Relaxed crystal structures

Gd3AuN (Pm-3m), relaxed in r2SCAN:
{"group": "Pm-3m", "cell": {"a": 4.803}, "sites": [["Au", "1a", 0, 0, 0], ["N", "1b", 0.5, 0.5, 0.5], ["Gd", "3c", 0, 0.5, 0.5]]}

CaAu4Bi (F-43m), relaxed in r2SCAN:
{"group": "F-43m", "cell": {"a": 7.992}, "sites": [["Ca", "4a", 0, 0, 0], ["Bi", "4c", 0.25, 0.25, 0.25], ["Au", "16e", 0.6254, 0.6254, 0.6254]]}

CaY3Au6 (P4/mmm), relaxed in r2SCAN:
{"group": "P4/mmm", "cell": {"a": 3.675, "c": 16.185}, "sites": [["Ca", "1a", 0, 0, 0], ["Au", "2h", 0.5, 0.5, 0.0956], ["Au", "2g", 0, 0, 0.1907], ["Y", "2h", 0.5, 0.5, 0.2819], ["Au", "2g", 0, 0, 0.3936], ["Y", "1d", 0.5, 0.5, 0.5]]}

CaLu3Au4 (Im-3m), relaxed in r2SCAN:
{"group": "Im-3m", "cell": {"a": 7.04}, "sites": [["Ca", "2a", 0, 0, 0], ["Lu", "6b", 0, 0.5, 0.5], ["Au", "8c", 0.25, 0.25, 0.25]]}

CaLu2Au3 (P-3m1), relaxed in r2SCAN:
{"group": "P-3m1", "cell": {"a": 4.976, "c": 6.163}, "sites": [["Ca", "1a", 0, 0, 0], ["Lu", "2d", "1/3", "2/3", 0.3305], ["Au", "1b", 0, 0, 0.5], ["Au", "2d", "1/3", "2/3", 0.8034]]}

Y5Au4N (Pmmn), no spin, relaxed in r2SCAN:
{"group": "Pmmn", "origin": 2, "cell": {"a": 3.613, "b": 4.78, "c": 25.387}, "sites": [["Y", "2a", 0.25, 0.25, 0.0276], ["N", "2b", 0.25, 0.75, 0.0321], ["Y", "2a", 0.75, 0.75, 0.1101], ["Au", "2a", 0.25, 0.25, 0.1434], ["Au", "2b", 0.25, 0.75, 0.2132], ["Y", "2b", 0.75, 0.25, 0.2358], ["Y", "2b", 0.25, 0.75, 0.3326], ["Au", "2b", 0.75, 0.25, 0.3549], ["Au", "2a", 0.75, 0.75, 0.4298], ["Y", "2a", 0.25, 0.25, 0.4516]]}

CaLu4Au5 (Cmcm), relaxed in r2SCAN:
{"group": "Cmcm", "cell": {"a": 18.393, "b": 10.783, "c": 4.588}, "sites": [["Ca", "4c", 0, 0.1363, 0.25], ["Lu", "8g", 0.2044, 0.141, 0.25], ["Lu", "8g", 0.3995, 0.1386, 0.25], ["Au", "4c", 0, 0.4154, 0.25], ["Au", "8g", 0.198, 0.4111, 0.25], ["Au", "8g", 0.39, 0.4102, 0.25]]}

CaLu4Au5 (Cmcm), relaxed in r2SCAN:
{"group": "Cmcm", "cell": {"a": 3.668, "b": 10.747, "c": 23.01}, "sites": [["Ca", "4c", 0, 0.1445, 0.25], ["Lu", "8f", 0, 0.141, 0.0499], ["Lu", "8f", 0, 0.1346, 0.6487], ["Au", "4c", 0, 0.4181, 0.25], ["Au", "8f", 0, 0.4105, 0.0489], ["Au", "8f", 0, 0.4091, 0.6461]]}
